Relaxed crystal structures

Na2PdS2 (Cmc21), relaxed in r2SCANh:
{"group": "Cmc2_1", "cell": {"a": 3.541, "b": 10.312, "c": 10.875}, "sites": [["Na", "4a", 0, 0.0678, 0], ["Na", "4a", 0, 0.3267, 0.2093], ["Pd", "4a", 0, 0.3661, 0.8738], ["S", "4a", 0, 0.0459, 0.2573], ["S", "4a", 0, 0.2202, 0.4924]]}

Na2PtS2 (Cmc21), relaxed in r2SCANh:
{"group": "Cmc2_1", "cell": {"a": 3.548, "b": 10.369, "c": 10.832}, "sites": [["Na", "4a", 0, 0.0675, 0], ["Na", "4a", 0, 0.3278, 0.2149], ["Pt", "4a", 0, 0.3649, 0.8767], ["S", "4a", 0, 0.0501, 0.2593], ["S", "4a", 0, 0.2199, 0.4946]]}

Na2ZnS2 (Ibam), relaxed in r2SCANh:
{"group": "Ibam", "cell": {"a": 6.377, "b": 11.151, "c": 5.87}, "sites": [["Na", "8j", 0.1528, 0.3576, 0], ["Zn", "4a", 0, 0, 0.25], ["S", "8j", 0.2134, 0.1113, 0]]}

Li2MgS2 (P3m1), relaxed in r2SCANh:
{"group": "P3m1", "cell": {"a": 4.011, "c": 6.337}, "sites": [["Li", "1a", 0, 0, 0], ["Li", "1c", "2/3", "1/3", 0.2761], ["Mg", "1b", "1/3", "2/3", 0.5756], ["S", "1b", "1/3", "2/3", 0.1883], ["S", "1c", "2/3", "1/3", 0.6925]]}

Li2MgS2 (P-4m2), relaxed in r2SCANh:
{"group": "P-4m2", "cell": {"a": 3.923, "c": 5.891}, "sites": [["Mg", "1a", 0, 0, 0], ["Li", "1d", 0, 0, 0.5], ["Li", "1c", 0.5, 0.5, 0.5], ["S", "2g", 0, 0.5, 0.2577]]}

MgS (F-43m), relaxed in r2SCANh:
{"group": "F-43m", "cell": {"a": 5.659}, "sites": [["Mg", "4a", 0, 0, 0], ["S", "4c", 0.25, 0.25, 0.25]]}

Li2MgS2 (P63mc), relaxed in r2SCANh:
{"group": "P6_3mc", "cell": {"a": 4.068, "c": 13.074}, "sites": [["Li", "2b", "1/3", "2/3", 0], ["Li", "2b", "1/3", "2/3", 0.3756], ["Mg", "2a", 0, 0, 0.145], ["S", "2a", 0, 0, 0.4533], ["S", "2b", "1/3", "2/3", 0.1911]]}

Li2MgS2 (R3m), relaxed in r2SCANh:
{"group": "R3m", "cell": {"a": 4.054, "c": 19.847}, "sites": [["Li", "3a", 0, 0, 0], ["Li", "3a", 0, 0, 0.2493], ["Mg", "3a", 0, 0, 0.488], ["S", "3a", 0, 0, 0.1224], ["S", "3a", 0, 0, 0.6137]]}

Li2MgS2 (P-3m1), relaxed in r2SCANh:
{"group": "P-3m1", "cell": {"a": 3.84, "c": 6.267}, "sites": [["Li", "2d", "1/3", "2/3", 0.3699], ["Mg", "1a", 0, 0, 0], ["S", "2d", "1/3", "2/3", 0.7667]]}

Li2MgS2 (P-3m1), relaxed in r2SCANh:
{"group": "P-3m1", "cell": {"a": 3.835, "c": 12.556}, "sites": [["Li", "2c", 0, 0, 0.198], ["Li", "2d", "1/3", "2/3", 0.0686], ["Mg", "2d", "1/3", "2/3", 0.6171], ["S", "1a", 0, 0, 0], ["S", "1b", 0, 0, 0.5], ["S", "2d", "1/3", "2/3", 0.2669]]}
